Relaxed surfaces of TlSr6Ba6O26 (P-1)

Miller indices refer to the conventional cell with roughly a = 10.0 Å, b = 10.2 Å, c = 13.9 Å, alpha = 92.2°, beta = 93.1°, gamma = 119.2°. A slab's termination, or an adsorbate's site, needn't be the most stable one. Unless it was free, the lattice is the bulk crystal's, which may come from another functional.

A (100) slab (24 Ba, 104 O, 24 Sr and 4 Tl atoms), relaxed in r2SCAN with the first 80 atoms held:
156
Lattice="10.308 0 0 -0.5796 13.9579 0 0 0 33.1924" pbc="T T F"
O 3.31 3.018 12.29
O 1.926 9.098 12.287
O 2.74 12.509 12.607
Sr 5.43 4.517 12.716
O 7.964 10.319 12.662
Ba 0.194 11.447 12.669
O 7.668 5.681 12.926
O 3.968 6.682 12.925
O 8.903 9.316 13.225
Sr 1.481 1.452 13.288
Ba 6.462 8.099 13.29
O 9.291 13.761 13.338
O 10.068 3.372 13.614
O 4.603 10.389 13.62
O 3.763 2.617 13.651
Ba 2.072 4.939 14.054
O 5.902 0.062 14.234
Sr 6.722 11.818 14.16
O 4.467 6.345 14.289
O 0.13 6.798 14.336
O 8.89 12.982 14.53
Ba 8.265 1.498 14.587
Sr 3.049 8.468 14.571
O 6.629 3.658 14.81
O 5.135 10.019 14.947
O 0.25 3.037 14.962
Sr 8.777 5.058 15.236
Ba 3.336 12.314 15.228
O 0.855 11.166 15.262
O 1.132 7.018 15.426
O 5.728 13.75 15.622
O 1.982 0.295 15.702
Ba 9.525 8.953 15.839
Sr 4.9 2.086 15.875
O 7.063 7.904 15.887
O 1.764 10.208 15.874
O 7.1 3.322 16.173
O 7.541 10.989 16.516
O 2.671 4.564 16.602
Tl 5.305 5.751 16.596
O 7.94 6.938 16.59
Tl -0.138 12.73 16.596
O 3.07 0.513 16.677
O 3.51 8.18 17.019
O 8.847 1.294 17.318
O 3.547 3.598 17.305
Sr 5.711 9.416 17.317
Ba 1.086 2.549 17.354
O 8.629 11.207 17.49
O 4.303 11.71 17.57
O 9.479 4.484 17.767
O 9.755 0.336 17.931
Sr 1.833 6.444 17.956
Ba 6.695 13.146 17.964
O 5.476 1.483 18.246
O 0.053 8.465 18.23
O 3.981 7.844 18.383
Sr 7.562 3.034 18.621
Ba 2.346 10.004 18.605
O 1.141 12.478 18.662
O 0.173 4.704 18.857
O 6.143 5.157 18.904
O 4.709 11.44 18.959
Sr 3.309 13.641 19.032
Ba 8.538 6.563 19.138
O 6.848 8.884 19.542
O 6.008 1.113 19.573
O 0.543 8.13 19.579
Ba 4.148 3.403 19.902
Sr 9.13 10.05 19.904
O 0.74 11.699 19.854
O 1.708 2.186 19.968
O 6.642 4.82 20.268
O 2.943 5.82 20.267
Ba 0.109 0.055 20.523
O 2.647 1.183 20.531
Sr 5.181 6.985 20.477
O 7.291 12.951 20.585
O 8.684 2.404 20.906
O 7.301 8.484 20.902
O 7.268 5.433 7.732
Tl 9.684 6.186 7.664
O 1.973 11.715 7.944
O 3.328 2.123 8.366
O 8.728 8.556 8.478
Ba 5.777 3.414 8.68
O 8.013 4.947 8.934
Sr 0.304 10.216 8.946
O 9.166 12.346 8.973
Ba 1.321 13.934 9.226
O 2.447 11.552 9.257
O 3.991 5.024 9.454
Sr 6.864 7.103 9.516
O 5.023 9.035 9.536
O 3.895 1.71 9.642
O -0.02 1.986 9.702
O 8.902 8.628 9.96
Ba 7.199 10.666 10.003
Sr 2.149 3.499 10.119
O 0.805 5.774 10.108
O 5.152 5.388 10.312
O 9.659 12.028 10.332
O 5.919 12.959 10.327
Ba 3.204 7.19 10.546
Sr 8.796 0.109 10.8
O 1.492 9.381 10.911
O 0.55 1.671 11.036
O 5.432 8.798 10.95
O 6.618 2.839 11.198
Ba 9.04 4.019 11.192
Sr 3.752 10.722 11.208
O 1.214 5.457 11.516
O 7.918 6.486 11.71
O 6.345 12.512 11.686
Ba 5.04 0.678 11.832
O 7.519 1.902 11.919
Sr -0.164 7.589 11.869
O 1.917 13.556 11.947
O 8.128 11.898 21.213
O 3.12 9.607 21.26
Sr 0.436 3.887 21.359
Ba 5.589 10.867 21.36
O 2.667 5.025 21.486
O 3.78 12.941 21.53
O 9.376 6.034 21.601
Sr 6.832 0.823 21.945
Ba 1.582 7.468 21.99
O 4.016 8.674 21.976
O -0.207 9.786 22.118
O 9.058 2.105 22.301
O 5.113 2.752 22.271
Sr 1.836 11.387 22.382
Ba 7.346 4.317 22.663
O 0.373 13.411 22.832
O 5.392 6.1 22.909
O 4.097 12.487 22.92
O 9.807 5.724 22.993
Sr 8.55 7.929 23.01
Ba 3.36 0.85 23.163
O 1.613 2.818 23.263
O 0.341 9.486 23.466
O 6.61 6.555 23.634
O 5.551 2.464 23.667
Sr 3.561 4.384 23.773
Ba 8.808 11.575 23.85
O 7.438 13.834 23.89
O 6.218 10.631 24.063
O 7.189 9.539 24.218
O 0.863 13.043 24.187
Sr 10.218 1.195 24.269
O 2.692 6.683 24.313
Ba 4.889 8.246 24.434
O 1.987 2.567 24.673
Tl 5.598 12.8 25.27
O 7.944 13.632 25.283
O 3.438 6.259 25.4

A (100) slab (24 Ba, 104 O, 24 Sr and 4 Tl atoms), relaxed in r2SCAN:
156
Lattice="10.308 0 0 -0.5796 13.9579 0 0 0 33.0271" pbc="T T F"
O 2.506 11.089 8.053
O 8.258 3.722 8.187
Ba 4.993 12.232 8.289
O 8.848 7.344 8.481
Sr 0.036 5.181 8.576
O 6.892 13.691 8.594
O 1.944 6.506 8.673
Ba 1.116 8.758 8.804
Sr 6.708 1.918 9.027
O 4.569 0.48 9.064
O 4.77 3.891 9.116
O 3.099 10.539 9.258
O 9.534 10.909 9.312
O 8.606 3.488 9.594
Ba 6.936 5.582 9.62
O 0.673 0.643 9.786
O 9.311 6.991 9.858
Sr 1.389 12.318 9.895
O 5.184 7.543 10.026
Ba 2.976 2.083 10.247
O 3.567 13.597 10.195
Sr 8.063 9.048 10.311
O 1.258 4.132 10.4
Sr 3.306 5.726 10.424
O 5.22 3.651 10.496
O -0.199 10.501 10.613
Ba 8.232 13.002 10.567
O 5.761 11.766 10.854
O 1 0.387 11.204
O 6.095 7.603 11.167
Ba 4.16 9.603 11.442
O 6.697 10.811 11.425
O 6.928 0.944 11.466
Sr 9.906 2.592 11.473
O 1.696 8.496 11.537
O 1.789 3.968 11.761
O 2.581 7.503 12.096
O 7.624 5.215 12.228
Tl -0.02 6.341 12.156
Tl 4.83 13.334 12.243
O 2.203 11.56 12.272
O 8.038 1.153 12.389
O 8.464 8.76 12.681
O 8.488 4.236 12.834
O 3.482 1.915 12.916
Ba 5.99 3.182 12.938
Sr 0.31 10.062 12.974
O 9.243 12.329 13.146
O 3.302 11.844 13.203
O 4.135 5.076 13.467
O 4.382 0.965 13.556
Sr 6.757 7.082 13.603
Ba 1.318 13.766 13.575
O 4.968 9.077 13.843
O 0.114 2.11 13.861
O 8.906 8.484 14.059
Sr 2.192 3.647 14.216
Ba 7.271 10.649 14.183
O 6.073 13.102 14.33
O 5.154 5.328 14.519
O 0.765 5.775 14.498
O 9.636 12.045 14.545
Sr 8.835 0.29 14.65
Ba 3.172 7.167 14.734
O 0.642 1.743 15.186
O 5.466 8.75 15.189
O 1.48 9.48 15.156
Ba 9.08 4.01 15.506
Sr 3.753 10.664 15.53
O 5.691 12.301 15.512
O 6.661 2.791 15.551
O 1.268 5.444 15.86
O 7.885 6.439 15.884
Ba 5.052 0.666 16.139
Sr -0.192 7.613 16.088
O 7.589 1.809 16.16
O 1.92 13.562 16.192
O 3.308 3.028 16.508
O 1.928 9.088 16.52
O 2.736 12.512 16.836
Sr 5.428 4.503 16.939
O 7.955 10.307 16.867
Ba 0.185 11.45 16.888
O 7.659 5.677 17.144
O 3.968 6.672 17.167
Sr 1.484 1.452 17.497
Ba 6.464 8.106 17.521
O 8.883 9.325 17.476
O 9.273 13.773 17.515
O 10.078 3.366 17.838
O 4.594 10.373 17.841
O 3.756 2.636 17.871
Ba 2.064 4.949 18.293
Sr 6.709 11.826 18.377
O 5.908 0.071 18.482
O 4.471 6.341 18.529
O 0.082 6.788 18.508
O 8.891 12.971 18.697
Ba 8.274 1.467 18.844
Sr 3.044 8.469 18.811
O 6.638 3.632 18.969
O 0.268 3.039 19.184
O 5.122 10.006 19.167
Sr 8.787 5.034 19.424
O 0.854 11.151 19.471
Ba 3.339 12.308 19.452
O 1.102 7.04 19.56
O 1.934 0.272 19.824
O 5.722 13.745 19.881
Sr 4.926 2.054 20.053
Ba 9.554 8.933 20.089
O 1.754 10.201 20.111
O 7.056 7.88 20.193
O 7.08 3.356 20.346
O 7.506 10.963 20.638
O 3.033 0.556 20.755
O 7.92 6.901 20.799
Tl -0.173 12.74 20.784
O 2.655 4.613 20.931
Tl 5.256 5.775 20.872
O 3.447 8.148 21.266
O 3.54 3.62 21.49
O 8.847 1.305 21.602
Ba 1.076 2.513 21.586
Sr 5.638 9.524 21.554
O 8.616 11.172 21.562
O 4.236 11.729 21.823
O 9.45 4.513 21.86
O 9.783 0.35 22.173
O 5.435 1.615 22.414
O 0.016 8.465 22.531
Ba 6.732 13.071 22.461
Sr 1.93 6.39 22.603
O 3.978 7.984 22.627
Sr 7.481 3.068 22.716
Ba 2.26 10.033 22.78
O 1.09 12.477 22.832
O 0.052 4.573 23.001
Sr 3.267 13.756 23.132
O 6.233 5.125 23.169
O 4.563 11.473 23.241
Ba 8.609 6.534 23.407
O 6.938 8.628 23.433
O 6.01 1.207 23.715
O 2.137 1.577 23.769
O 0.466 8.224 23.911
Sr 8.837 10.198 24
O 0.668 11.636 23.963
Ba 4.12 3.358 24.223
O 3.292 5.61 24.354
O 8.072 12.383 24.433
O 6.696 4.772 24.546
Sr 5.2 6.935 24.451
Ba -0.336 13.842 24.738
O 7.287 8.394 24.84
O 2.73 1.027 24.974

A (1-12) slab (24 Ba, 104 O, 24 Sr and 4 Tl atoms), relaxed in r2SCAN with the first 78 atoms held:
156
Lattice="10.173 0 0 -0.4299 22.3909 0 0 0 24.7619" pbc="T T F"
O 8.649 17.12 10.32
O 8.191 3.439 10.376
O 5.706 6.864 10.38
O 9.57 8.575 10.398
O 7.18 11.923 10.375
O 4.808 15.4 10.37
O 6.248 20.476 10.438
Ba 0.515 2.654 10.753
Ba 4.546 4.427 10.771
Ba 8.27 6.079 10.779
O 2.084 10.614 10.846
Ba 3.595 12.992 10.823
O 9.831 14.022 10.78
Ba 7.37 14.702 10.802
Ba 1.119 16.396 10.756
O 9.308 0.235 10.862
Tl 6.876 0.914 10.87
O 4.443 1.593 10.877
O 3.004 1.983 10.874
O 2.015 5.048 10.889
O 0.593 5.436 10.884
Ba 5.952 9.517 10.937
Ba 9.726 11.227 10.916
O 1.064 13.605 10.893
O 2.555 18.782 10.856
O 1.134 19.171 10.851
O 0.145 22.236 10.866
Ba 2.03 7.823 10.983
O 3.491 10.197 10.96
Ba 5.051 18.139 10.961
Ba 8.776 19.792 10.969
Ba 2.634 21.565 10.987
O 7.074 3.743 11.301
O 3.751 15.644 11.341
O 4.672 7.099 11.42
O 8.514 8.819 11.369
O 6.142 12.296 11.365
O 7.616 17.354 11.36
O 5.131 20.78 11.364
Sr 3.804 1.925 13.344
O 0.313 16.63 13.342
Sr 10.022 0.203 13.358
Sr 1.265 5.031 13.376
Sr 2.681 10.669 13.396
O 1.737 16.222 13.362
Sr 1.724 18.81 13.432
O 1.239 2.429 13.538
O 1.292 8.608 13.516
Sr 0.396 14.066 13.472
O 1.734 21.376 13.529
O 9.996 2.89 13.559
O 5.131 4.181 13.562
O 3.704 4.556 13.614
O 7.672 5.833 13.628
O 9.06 6.339 13.592
O 2.137 7.396 13.595
Tl 9.024 8.682 13.591
O 5.739 9.968 13.587
O 8.989 11.026 13.589
O 0.203 11.531 13.553
O 4.172 12.808 13.567
O 2.745 13.183 13.619
O 8.053 14.475 13.622
O 6.637 14.935 13.644
O 4.273 17.971 13.597
O 9.317 19.329 13.605
O 8.302 20.426 13.577
O 3.173 21.784 13.584
Sr 7.48 3.299 13.71
O 6.583 8.756 13.665
O 5.712 18.379 13.653
Sr 5.722 20.945 13.75
O 7.563 0.735 13.84
O 6.139 1.142 13.82
Sr 5.195 6.696 13.786
Sr 6.61 12.334 13.805
Sr 4.071 15.439 13.838
Sr 8.027 17.162 13.823
O 7.62 0.724 7.779
Tl 4.586 15.576 7.875
Sr 5.371 6.992 8.019
Sr 9.245 8.736 8.029
Sr 8.591 17.49 7.973
O 6.236 1.153 8.1
Sr 7.597 3.274 8.057
O 7.629 5.858 8.085
O 9.083 6.195 8.13
Sr 6.615 11.774 8.053
O 7.785 14.063 8.078
O 7.169 15.349 8.107
O 0.381 15.851 8.148
O 5.631 18.48 8.124
Sr 5.858 21.023 8.127
O -0.03 2.431 8.164
O 5.019 3.849 8.197
O 3.98 4.918 8.203
O 6.813 9.175 8.178
O 5.366 9.518 8.203
O 0.331 10.934 8.213
O 9.081 11.351 8.172
O 0.878 17.207 8.152
O 9.636 19.841 8.183
O 8.173 20.062 8.231
O 1.376 2.93 8.251
O 1.435 8.023 8.264
O 4.239 12.357 8.274
O 2.81 12.751 8.284
Sr 0.336 13.496 8.346
O 4.269 18.137 8.25
O 3.372 21.434 8.311
O 1.948 21.88 8.319
Sr 3.727 1.688 8.417
Sr 1.444 5.414 8.384
O 2.858 7.622 8.403
Sr 2.813 10.284 8.414
Sr 1.913 19.306 8.404
Sr 9.498 22.328 8.415
O 3.345 1.946 15.682
O 9.502 8.524 15.83
O 3.426 10.218 15.779
O 0.081 13.886 15.818
O -0.162 22.382 15.767
O 1.944 5.078 15.86
O 2.535 19.034 15.858
O 8.275 3.263 16.148
O 4.436 7.173 16.134
Ba 1.956 7.827 16.1
O 2.051 10.66 16.077
O 1.155 19.323 16.052
Ba 2.471 21.7 16.128
Ba 0.715 2.616 16.233
O 6.835 3.587 16.239
O 0.567 5.439 16.216
Ba 8.308 6.015 16.218
O 5.833 6.72 16.235
Ba 5.939 9.5 16.197
Ba 9.786 11.288 16.235
O 7.337 11.885 16.157
O 4.943 15.256 16.157
O 8.806 17.083 16.201
O 7.363 17.413 16.248
Ba 4.915 18.133 16.18
Ba 8.871 19.892 16.168
O 6.384 20.591 16.223
O 4.988 21.055 16.203
Ba 4.365 4.288 16.29
O 5.93 12.28 16.284
Ba 3.488 12.971 16.284
O 3.506 15.654 16.265
Ba 7.623 14.67 16.396
Ba 7 0.89 16.453
Tl 1.018 16.31 16.562
O 8.481 8.792 16.826
O 9.531 0.238 16.902
O 3.243 1.981 17.155
O -0.143 13.725 17.268

A (1-12) slab (24 Ba, 104 O, 24 Sr and 4 Tl atoms), relaxed in r2SCAN with the first 78 atoms held:
156
Lattice="10.173 0 0 -0.4299 22.3909 0 0 0 24.7619" pbc="T T F"
O 8.649 17.12 10.32
O 8.191 3.439 10.376
O 5.706 6.864 10.38
O 9.57 8.575 10.398
O 7.18 11.923 10.375
O 4.808 15.4 10.37
O 6.248 20.476 10.438
Ba 0.515 2.654 10.753
Ba 4.546 4.427 10.771
Ba 8.27 6.079 10.779
O 2.084 10.614 10.846
Ba 3.595 12.992 10.823
O 9.831 14.022 10.78
Ba 7.37 14.702 10.802
Ba 1.119 16.396 10.756
O 9.308 0.235 10.862
Tl 6.876 0.914 10.87
O 4.443 1.593 10.877
O 3.004 1.983 10.874
O 2.015 5.048 10.889
O 0.593 5.436 10.884
Ba 5.952 9.517 10.937
Ba 9.726 11.227 10.916
O 1.064 13.605 10.893
O 2.555 18.782 10.856
O 1.134 19.171 10.851
O 0.145 22.236 10.866
Ba 2.03 7.823 10.983
O 3.491 10.197 10.96
Ba 5.051 18.139 10.961
Ba 8.776 19.792 10.969
Ba 2.634 21.565 10.987
O 7.074 3.743 11.301
O 3.751 15.644 11.341
O 4.672 7.099 11.42
O 8.514 8.819 11.369
O 6.142 12.296 11.365
O 7.616 17.354 11.36
O 5.131 20.78 11.364
Sr 3.804 1.925 13.344
O 0.313 16.63 13.342
Sr 10.022 0.203 13.358
Sr 1.265 5.031 13.376
Sr 2.681 10.669 13.396
O 1.737 16.222 13.362
Sr 1.724 18.81 13.432
O 1.239 2.429 13.538
O 1.292 8.608 13.516
Sr 0.396 14.066 13.472
O 1.734 21.376 13.529
O 9.996 2.89 13.559
O 5.131 4.181 13.562
O 3.704 4.556 13.614
O 7.672 5.833 13.628
O 9.06 6.339 13.592
O 2.137 7.396 13.595
Tl 9.024 8.682 13.591
O 5.739 9.968 13.587
O 8.989 11.026 13.589
O 0.203 11.531 13.553
O 4.172 12.808 13.567
O 2.745 13.183 13.619
O 8.053 14.475 13.622
O 6.637 14.935 13.644
O 4.273 17.971 13.597
O 9.317 19.329 13.605
O 8.302 20.426 13.577
O 3.173 21.784 13.584
Sr 7.48 3.299 13.71
O 6.583 8.756 13.665
O 5.712 18.379 13.653
Sr 5.722 20.945 13.75
O 7.563 0.735 13.84
O 6.139 1.142 13.82
Sr 5.195 6.696 13.786
Sr 6.61 12.334 13.805
Sr 4.071 15.439 13.838
Sr 8.027 17.162 13.823
O 7.6 0.685 7.747
Tl 4.725 15.729 7.832
Sr 5.374 6.975 8.017
Sr 9.25 8.744 8.027
Sr 8.545 17.499 7.977
O 6.235 1.064 8.139
Sr 7.573 3.23 8.067
O 7.634 5.82 8.082
O 9.071 6.206 8.129
Sr 6.614 11.764 8.05
O 7.846 14.005 8.08
O 7.224 15.295 8.058
O 0.887 17.209 8.145
Sr 5.82 20.878 8.131
O 10.122 2.43 8.164
O 1.349 2.934 8.243
O 5.032 3.831 8.196
O 3.983 4.891 8.197
O 6.815 9.159 8.178
O 5.367 9.493 8.201
O 0.337 10.937 8.214
O 9.081 11.328 8.178
O 0.35 15.877 8.157
O 5.74 18.063 8.163
O 4.475 18.755 8.245
O 9.655 19.834 8.185
O 8.2 20.059 8.222
O 1.434 8.009 8.262
O 4.236 12.319 8.279
O 2.816 12.718 8.282
Sr 0.313 13.5 8.344
O 3.319 21.516 8.299
O 1.884 21.903 8.322
Sr 3.702 1.686 8.414
Sr 1.438 5.412 8.383
O 2.855 7.602 8.403
Sr 2.811 10.264 8.414
Sr 1.962 19.31 8.412
Sr 9.502 22.318 8.414
O 3.344 1.943 15.684
O 9.501 8.522 15.83
O 3.425 10.215 15.779
O 0.083 13.882 15.819
O -0.175 22.389 15.768
O 1.946 5.077 15.863
O 2.535 19.027 15.859
O 8.275 3.263 16.15
O 4.436 7.172 16.134
Ba 1.956 7.828 16.1
O 2.05 10.658 16.078
O 1.15 19.315 16.058
Ba 2.465 21.689 16.123
Ba 0.712 2.617 16.234
O 6.835 3.586 16.239
O 0.566 5.439 16.207
Ba 8.307 6.015 16.217
O 5.833 6.718 16.234
Ba 5.938 9.501 16.197
Ba 9.784 11.282 16.234
O 7.336 11.886 16.158
O 4.941 15.251 16.16
O 8.804 17.083 16.203
O 7.358 17.407 16.247
Ba 4.916 18.137 16.181
Ba 8.868 19.889 16.168
O 6.384 20.592 16.226
O 4.987 21.057 16.206
Ba 4.366 4.288 16.289
O 5.928 12.277 16.283
Ba 3.486 12.973 16.284
O 3.506 15.655 16.264
Ba 7.621 14.675 16.397
Ba 7 0.886 16.452
Tl 1.032 16.365 16.525
O 8.481 8.79 16.828
O 9.542 0.235 16.921
O 3.242 1.98 17.155
O -0.143 13.718 17.261

A (-111) slab (24 Ba, 104 O, 24 Sr and 4 Tl atoms), relaxed in r2SCAN with the first 68 atoms held:
156
Lattice="10.173 0 0 3.5785 16.4279 0 0 0 30.5694" pbc="T T F"
O 5.02 5.844 12.155
O 8.431 3.051 12.393
O 5.131 11.253 12.37
O 1.352 0.28 12.482
Ba 4.281 14.053 12.491
O 7.074 8.958 12.554
Sr 7.6 5.615 12.652
O 8.191 8.004 12.753
O 10.138 0.259 12.988
Ba 0.754 3.084 13.043
O 1.415 5.786 13.105
O 6.811 13.915 13.092
Sr 3.829 0.027 13.321
Sr 7.48 11.301 13.263
O 10.148 5.685 13.504
O 8.218 13.982 13.519
Ba 10.688 8.291 13.575
O 9.996 11.107 13.653
O 3.319 3.393 13.868
O 6.888 0.139 14.039
O 4.352 2.334 13.985
O 11.412 11.034 14.108
Ba 10.679 13.884 14.193
Sr 3.73 5.82 14.333
O 3.004 8.337 14.256
O 4.443 8.297 14.644
Sr 3.804 10.785 14.588
Ba 6.995 2.687 14.754
O 6.189 5.283 14.809
O 13.241 14.235 14.935
O 4.124 13.243 15.069
O 7.612 5.257 15.216
Tl 0 0 15.317
O 7.732 0.082 15.252
Tl 6.876 8.214 15.317
O 6.139 11.171 15.419
O 6.02 16.346 15.382
O 9.627 3.185 15.566
O 0.511 2.193 15.7
O 7.563 11.145 15.826
Ba 6.757 13.741 15.881
Sr 9.947 5.643 16.047
O 9.308 8.131 15.991
Sr 10.022 10.608 16.301
Ba 3.073 2.544 16.442
O 10.748 8.091 16.379
O 2.34 5.394 16.526
O 9.4 14.094 16.649
O 6.864 16.289 16.596
O 10.433 13.035 16.767
O 3.755 5.321 16.982
O 5.534 2.446 17.115
Ba 3.064 8.137 17.06
O 3.603 10.742 17.13
Sr 9.922 16.401 17.313
Sr 6.272 5.126 17.371
O 6.94 2.512 17.542
O 12.337 10.642 17.53
Ba 12.997 13.344 17.591
O 3.614 16.169 17.646
O 5.561 8.424 17.882
Sr 6.151 10.813 17.983
Ba 9.471 2.375 18.143
O 6.678 7.47 18.081
O 5.321 13.377 18.242
O 12.4 16.148 18.153
O 8.62 5.175 18.265
O 8.732 10.584 18.479
Tl 9.365 12.175 7.766
Tl 2.118 4.06 7.949
O 1.505 6.633 8.143
O 11.78 11.694 8.158
O 8.238 15.079 8.227
O 9.651 14.697 8.404
Ba 2.433 9.087 8.465
O 2.894 6.361 8.617
O 4.522 3.22 8.665
Sr 5.593 0.849 8.774
O 5.964 3.392 9.029
Sr 5.218 5.819 9.197
Ba 12.058 14.321 9.15
O 7.949 0.771 9.275
O 4.901 9.496 9.345
O 12.687 11.62 9.342
O 5.62 8.213 9.392
Ba 8.499 3.486 9.673
O 4.328 14.314 9.729
O 9.326 0.744 9.797
Sr 5.057 11.82 9.918
Sr 1.543 0.31 10.036
O 7.531 6.004 10.063
O 0.947 3.825 10.245
Ba 8.147 8.696 10.213
O 9.066 11.537 10.19
O 5.709 14.252 10.229
O 1.871 2.709 10.549
O 8.954 5.984 10.46
Sr 11.456 6.253 10.614
O 10.774 8.825 10.599
O 7.643 11.482 10.654
Ba 8.265 14.113 10.66
O 3.893 0.528 10.815
O 1.985 8.703 11.117
O 5.309 0.415 11.234
O 3.862 5.906 11.219
Ba 4.427 3.207 11.409
Sr 11.396 11.165 11.444
O 10.859 14.623 11.492
O 11.896 13.588 11.732
Sr 7.815 0.609 11.788
Ba 4.52 8.516 11.846
O 7.026 3.081 11.948
O 3.693 11.341 12.039
O 10.071 5.095 18.531
O 6.727 13.367 18.679
Ba 9.238 7.89 18.789
O 1.852 2.786 18.9
Sr 5.939 15.852 18.866
Sr 2.39 5.243 19.142
O 2.963 1.852 19.204
Ba 9.316 13.199 19.213
O 9.875 10.517 19.427
O 8.449 16.013 19.4
O 11.772 7.701 19.539
O 4.939 5.002 19.616
O 9.858 15.878 19.827
O 11.869 13.672 20.028
Ba 5.525 2.383 20.06
O 2.959 7.582 20.104
Sr 2.241 10.209 20.105
O 6.255 4.972 20.242
O 4.776 10.417 20.193
O 12.866 12.652 20.197
O 8.084 2.149 20.442
Ba 5.606 7.693 20.413
O 6.208 10.4 20.548
Sr 12.2 16.08 20.602
O 9.493 2.005 20.833
Sr 8.836 4.555 20.79
O 4.407 15.582 20.819
Ba 5.202 12.925 20.96
O 1.227 4.749 21.198
O 8.169 8.219 21.248
O 8.762 6.902 21.26
O 5.772 15.644 21.364
Sr 8.566 10.619 21.505
Ba 1.712 2.136 21.562
O 7.714 12.976 21.611
Sr 8.141 15.438 21.838
O 9.148 13.1 21.929
O 10.815 9.775 22.05
O 4.157 1.455 22.213
Ba 11.222 7.16 22.201
O 5.526 1.181 22.447
O 10.752 4.534 22.506
O 12.129 9.598 22.525

A (1-11) slab (24 Ba, 104 O, 24 Sr and 4 Tl atoms), relaxed in r2SCAN with the first 65 atoms held:
156
Lattice="10.173 0 0 4.2972 16.4621 0 0 0 30.4325" pbc="T T F"
O 10.439 16.294 12.201
O 9 15.891 12.283
O 4.124 5.965 12.37
O 8.218 7.682 12.364
O 5.04 14.541 12.486
Ba 10.679 7.032 12.568
O 6.464 14.162 12.639
Sr 12.754 15.202 12.764
O 10.433 4.345 12.918
Ba 6.757 5.449 13.171
O 3.068 6.516 13.206
O 11.364 13.041 13.331
Sr 8.798 13.581 13.347
Sr 5.123 12.164 13.456
O 12.78 12.599 13.463
Ba 2.824 3.736 13.554
O 9.4 4.91 13.822
O 5.321 3.164 13.866
O 7.472 11.379 13.887
O 2.745 1.111 14.047
O 6.742 2.799 13.999
O 8.899 11.008 13.962
Ba 9.273 2.173 14.093
Sr 11.337 10.639 14.343
O 4.93 9.799 14.371
Sr 7.408 8.932 14.507
O 3.543 9.333 14.572
Ba 5.242 0.495 14.662
O 1.628 1.703 14.82
O 10.466 8.334 14.919
O 12.028 16.363 14.998
O 13.467 15.996 15.131
O 6.02 7.028 15.302
Tl 3.578 7.122 15.348
Tl 5.727 15.353 15.348
O 11.31 7.216 15.394
O 8.16 14.71 15.565
O 9.599 14.343 15.697
O 6.864 5.91 15.777
O 5.529 12.54 15.876
Ba 12.088 13.749 16.033
O 3.614 4.911 16.124
Sr 9.922 5.312 16.189
O 2.227 4.445 16.325
Sr 5.992 3.605 16.352
Ba 8.057 12.071 16.602
O 4.412 13.133 16.649
O 8.431 3.236 16.734
O 10.588 11.445 16.696
O 9.858 2.865 16.809
O 12.009 11.08 16.829
O 7.93 9.334 16.873
Ba 4.332 10.508 17.141
O 4.55 1.645 17.233
Sr 2.034 2.08 17.24
Sr 8.531 0.663 17.349
O 5.966 1.203 17.365
O 4.089 7.728 17.49
Ba 10.573 8.795 17.525
O 6.897 9.899 17.777
Sr 8.873 15.504 17.931
O 0.693 0.082 18.057
Ba 6.651 7.212 18.128
O 6.414 16.165 18.21
O 9.112 6.562 18.331
O 11.04 11.632 7.681
Tl 6.966 3.287 7.956
Tl 8.906 11.513 7.972
O 6.889 11.768 8.147
O 9.229 2.87 8.304
O 11.709 10.535 8.262
O 10.646 2.504 8.376
Ba 2.798 1.765 8.707
Sr 5.507 9.899 8.794
O 9.139 9.379 8.891
Sr 11.402 8.291 9.047
O 7.748 8.931 9.043
O 6.729 1.149 9.093
O 5.277 1.381 9.13
O 3.763 7.99 9.241
Ba 9.208 0.325 9.267
O 5.805 16.113 9.435
O 5.156 7.548 9.525
O 7.231 15.804 9.622
O 13.436 14.103 9.686
Ba 9.722 15.23 9.876
O 10.075 6.366 9.962
Sr 7.537 6.777 10.034
O 9.53 12.502 10.039
Ba 5.876 13.49 9.992
Sr 3.781 5.543 10.057
O 11.499 5.944 10.053
Sr 10.069 3.805 10.44
O 12.253 14.642 10.365
O 6.093 4.739 10.504
Ba 12.093 11.942 10.551
O 7.508 4.339 10.698
O 4.405 11.181 10.683
O 3.463 3.197 10.823
O 8.474 13.01 10.931
O 2.131 2.57 11.091
O 11.939 9.144 11.237
O 5.775 10.88 11.15
Ba 8.359 10.353 11.319
Sr 6.154 2.257 11.355
O 8.788 1.803 11.46
Sr 2.069 0.131 11.924
O 9.714 0.705 11.869
Ba 4.265 8.706 11.981
O 10.888 9.835 12.016
O 6.804 8.032 12.134
O 3.006 8.294 18.269
O 12.599 14.855 18.387
O 11.186 14.379 18.506
O 5.447 4.706 18.552
O 10.518 6.161 18.579
Ba 2.916 5.514 18.744
O 7.596 13.558 18.85
Sr 5.036 14.092 18.798
O 8.481 12.441 19.272
O 2.516 2.871 19.459
O 6.572 4.791 19.491
Sr 11.061 11.977 19.486
Ba 9.083 3.96 19.633
O 4.992 11.671 19.626
O 8.826 1.304 19.787
O 3.561 11.285 19.798
O 9.725 9.798 19.939
O 11.178 9.545 20.079
Ba 5.125 2.535 20.218
Sr 7.212 10.386 20.259
O 9.203 16.194 20.318
O 1.546 3.465 20.392
O 5.657 8.107 20.526
Ba 1.322 0.773 20.603
Sr 3.334 8.914 20.647
O 7.795 1.825 20.667
O 7.125 7.963 20.663
Ba 11.847 15.603 20.791
O 2.233 6.786 20.863
Sr 10.009 7.405 20.856
O 4.206 14.998 21.057
O 3.911 0.227 21.256
O 5.614 14.644 21.29
Ba 8.101 13.994 21.438
O 11.914 13.042 21.64
O 10.527 13.364 21.572
Sr 6.208 5.903 21.674
O 4.419 4.421 21.799
O 8.591 5.543 21.791
O 9.941 5.089 21.922
Ba 4.229 12.541 22.032
O 2.075 7.399 22.211
Sr 2.229 4.902 22.314
O 6.773 11.868 22.258
O 6.031 10.684 22.445
